Relaxed structures: Bi(0001) on La2SiO5(100) (X1 oxyorthosilicate structure)

The metal film is strained to fit the substrate, and the learned potential PET-MAD placed it. DFT then relaxed the substrate's upper half and the film's two nearest planes, with the rest of the film rigid.

The substrate's slab alone (16 La, 40 O and 8 Si atoms), relaxed in r2SCAN+rVV10:
64
Lattice="-7.4629 0 0 0 -14.0626 0 0 0 30.7809" pbc="T T F"
O -7.01 -11.98 5.517
O -2.059 -10.687 5.5
O -4.18 -8.465 5.518
O -1.668 -7.17 5.501
O -7.01 -4.949 5.517
O -2.059 -3.655 5.5
O -4.18 -1.433 5.518
O -1.668 -0.139 5.501
La -4.406 -10.791 5.561
La -6.784 -7.275 5.561
La -4.406 -3.76 5.561
La -6.784 -0.244 5.561
Si -0.591 -10.869 6.141
Si -3.137 -7.353 6.142
Si -0.591 -3.838 6.141
Si -3.137 -0.322 6.142
O -4.153 -13.062 6.192
O -7.038 -9.546 6.192
O -4.153 -6.03 6.192
O -7.038 -2.514 6.192
O -0.87 -11.12 7.773
O -4.633 -10.756 7.822
O -2.858 -7.604 7.774
O -6.56 -7.241 7.823
O -0.87 -4.089 7.773
O -4.633 -3.725 7.822
O -2.858 -0.572 7.774
O -6.56 -0.209 7.823
La -4.654 -13.073 8.697
La -6.54 -9.557 8.697
La -4.654 -6.041 8.697
La -6.54 -2.526 8.697
La -0.937 -13.291 8.993
La -2.793 -9.776 8.993
La -0.937 -6.26 8.993
La -2.793 -2.745 8.993
O -2.84 -12.123 9.839
O -0.891 -8.607 9.84
O -2.84 -5.092 9.839
O -0.891 -1.576 9.84
O -6.592 -11.777 9.889
O -4.602 -8.261 9.888
O -6.592 -4.746 9.889
O -4.602 -1.23 9.888
O -0.429 -13.324 11.488
Si -6.869 -12.005 11.528
O -3.303 -9.808 11.487
Si -4.325 -8.49 11.527
O -0.429 -6.292 11.488
Si -6.869 -4.974 11.528
O -3.303 -2.777 11.487
Si -4.325 -1.458 11.527
La -3.066 -12.085 12.107
O -0.446 -10.883 12.135
La -0.665 -8.569 12.107
O -3.286 -7.368 12.134
La -3.066 -5.053 12.107
O -0.446 -3.852 12.135
La -0.665 -1.538 12.107
O -3.286 -0.337 12.134
O -5.407 -12.179 12.179
O -5.788 -8.664 12.178
O -5.407 -5.148 12.179
O -5.788 -1.633 12.178

The strained film alone (36 Bi atoms), relaxed in r2SCAN+rVV10:
36
Lattice="-7.4629 0 0 0 -14.0626 0 0 0 30.7809" pbc="T T F"
Bi -6.272 -11.952 14.211
Bi -2.541 -9.608 14.211
Bi -6.272 -7.264 14.211
Bi -2.541 -4.92 14.211
Bi -6.272 -2.577 14.211
Bi -2.541 -0.233 14.211
Bi -1.362 -11.951 15.835
Bi -5.093 -9.607 15.835
Bi -1.362 -7.264 15.835
Bi -5.093 -4.92 15.835
Bi -1.362 -2.576 15.835
Bi -5.093 -0.232 15.835
Bi -4.037 -11.951 18.362
Bi -0.306 -9.607 18.362
Bi -4.037 -7.264 18.362
Bi -0.306 -4.92 18.362
Bi -4.037 -2.576 18.362
Bi -0.306 -0.232 18.362
Bi -6.525 -11.951 19.975
Bi -2.793 -9.607 19.975
Bi -6.525 -7.264 19.975
Bi -2.793 -4.92 19.975
Bi -6.525 -2.576 19.975
Bi -2.793 -0.232 19.975
Bi -1.55 -11.951 22.373
Bi -5.281 -9.607 22.373
Bi -1.55 -7.264 22.373
Bi -5.281 -4.92 22.373
Bi -1.55 -2.576 22.373
Bi -5.281 -0.232 22.373
Bi -4.037 -11.951 23.986
Bi -0.306 -9.607 23.986
Bi -4.037 -7.264 23.986
Bi -0.306 -4.92 23.986
Bi -4.037 -2.576 23.986
Bi -0.306 -0.232 23.986
